Relaxed structures: monolayer SnO on NbS2

The learned potential PET-MAD placed the sheet on the contact. DFT then relaxed the sheet and the contact's outer planes.

The sheet on a slab of the contact (Nb32O22S64Sn22), relaxed in r2SCAN+rVV10:
140
Lattice="3.7549 11.2646 0 -11.2646 7.5097 0 0 0 28.9536" pbc="T T F"
S -0.861 1.721 7.089
S -3.677 3.598 7.089
S -0.626 5.006 7.089
S -6.493 5.476 7.089
S -3.442 6.884 7.089
S -9.309 7.353 7.089
S -0.391 8.292 7.089
S -6.258 8.761 7.089
S 2.66 9.7 7.089
S -3.207 10.169 7.089
S -9.074 10.639 7.089
S -0.157 11.578 7.089
S -6.023 12.047 7.089
S -2.973 13.455 7.089
S -8.84 13.924 7.089
S -5.789 15.332 7.089
Nb -1.721 3.442 8.649
Nb 1.33 4.85 8.649
Nb -4.537 5.319 8.649
Nb -1.486 6.728 8.649
Nb -7.353 7.197 8.649
Nb 1.565 8.136 8.649
Nb -4.303 8.605 8.649
Nb -10.169 9.074 8.649
Nb -1.252 10.013 8.649
Nb -7.119 10.482 8.649
Nb 1.799 11.421 8.649
Nb -4.068 11.89 8.649
Nb -1.017 13.299 8.649
Nb -6.884 13.768 8.649
Nb -3.833 15.176 8.649
Nb -6.649 17.053 8.649
S -0.861 1.721 10.193
S -3.677 3.598 10.193
S -0.626 5.006 10.193
S -6.493 5.476 10.193
S -3.442 6.884 10.193
S -9.309 7.353 10.193
S -0.391 8.292 10.193
S -6.258 8.761 10.193
S 2.66 9.7 10.193
S -3.207 10.169 10.193
S -9.074 10.639 10.193
S -0.157 11.578 10.193
S -6.023 12.047 10.193
S -2.973 13.455 10.193
S -8.84 13.924 10.193
S -5.789 15.332 10.193
S -5.579 3.76 13.092
S -2.531 5.14 13.098
S -8.416 5.657 13.109
S -5.362 7.032 13.053
S -2.287 8.44 13.114
S -8.197 8.932 13.089
S 0.76 9.843 13.132
S -5.122 10.345 13.091
S -2.064 11.713 13.065
S -4.909 13.618 13.058
S -7.715 15.5 13.135
S -2.747 1.873 13.159
S 0.276 3.282 13.152
S 0.535 6.581 13.181
S -11.215 7.531 13.185
S -7.946 12.233 13.152
Nb -4.467 5.357 14.631
Nb -7.273 7.247 14.629
Nb -4.28 8.585 14.618
Nb -7.083 10.458 14.65
Nb -3.992 11.944 14.614
Nb -0.994 13.273 14.638
Nb -3.799 15.157 14.62
Nb -1.644 3.483 14.705
Nb 1.374 4.817 14.716
Nb -1.449 6.685 14.676
Nb 1.658 8.176 14.725
Nb -10.067 9.112 14.714
Nb -1.179 10.04 14.652
Nb 1.844 11.381 14.716
Nb -6.79 13.809 14.677
Nb -6.603 17.027 14.695
S -2.812 1.886 16.208
S -5.583 3.763 16.166
S -2.586 5.155 16.23
S -8.352 5.649 16.168
S 0.5 6.585 16.249
S -5.349 7.046 16.198
S -2.329 8.445 16.168
S -8.132 8.915 16.235
S -5.087 10.355 16.153
S -2.087 11.716 16.201
S -7.896 12.209 16.219
S -4.854 13.621 16.2
S 0.27 3.278 16.297
S -11.203 7.516 16.261
S 0.706 9.853 16.27
S -7.682 15.482 16.284
Sn -5.428 5.453 19.492
Sn -1.604 5.465 19.541
Sn -5.455 9.184 19.502
Sn -1.62 9.239 19.512
Sn -5.479 12.946 19.535
Sn -1.654 12.988 19.494
Sn -1.61 1.705 19.553
Sn -9.229 9.211 19.575
Sn 2.107 9.213 19.572
Sn -9.197 12.968 19.572
Sn -5.493 16.717 19.552
O -3.539 9.213 20.639
O -1.639 3.591 20.72
O -7.329 5.445 20.66
O -3.52 5.464 20.654
O -9.21 7.32 20.741
O -5.428 7.315 20.694
O -1.641 7.358 20.688
O -7.325 9.185 20.708
O 0.226 9.24 20.742
O -5.445 11.06 20.687
O -1.659 11.119 20.691
O 2.103 11.102 20.742
O -3.569 12.964 20.653
O 0.232 12.99 20.673
O -5.457 14.825 20.707
O -1.67 14.854 20.692
O 0.21 1.705 20.813
O 0.216 5.47 20.789
O 2.083 7.335 20.76
O -9.193 11.084 20.759
O -7.318 12.945 20.754
O -7.318 16.711 20.801
Sn -3.537 3.599 21.849
Sn -3.534 7.342 21.83
Sn -3.549 11.084 21.829
Sn -3.559 14.835 21.841
Sn 0.207 3.593 21.946
Sn -7.31 7.303 21.866
Sn 0.206 7.366 21.917
Sn -7.305 11.053 21.896
Sn 0.212 11.131 21.879
Sn -7.309 14.819 21.929
Sn -7.309 18.593 21.951
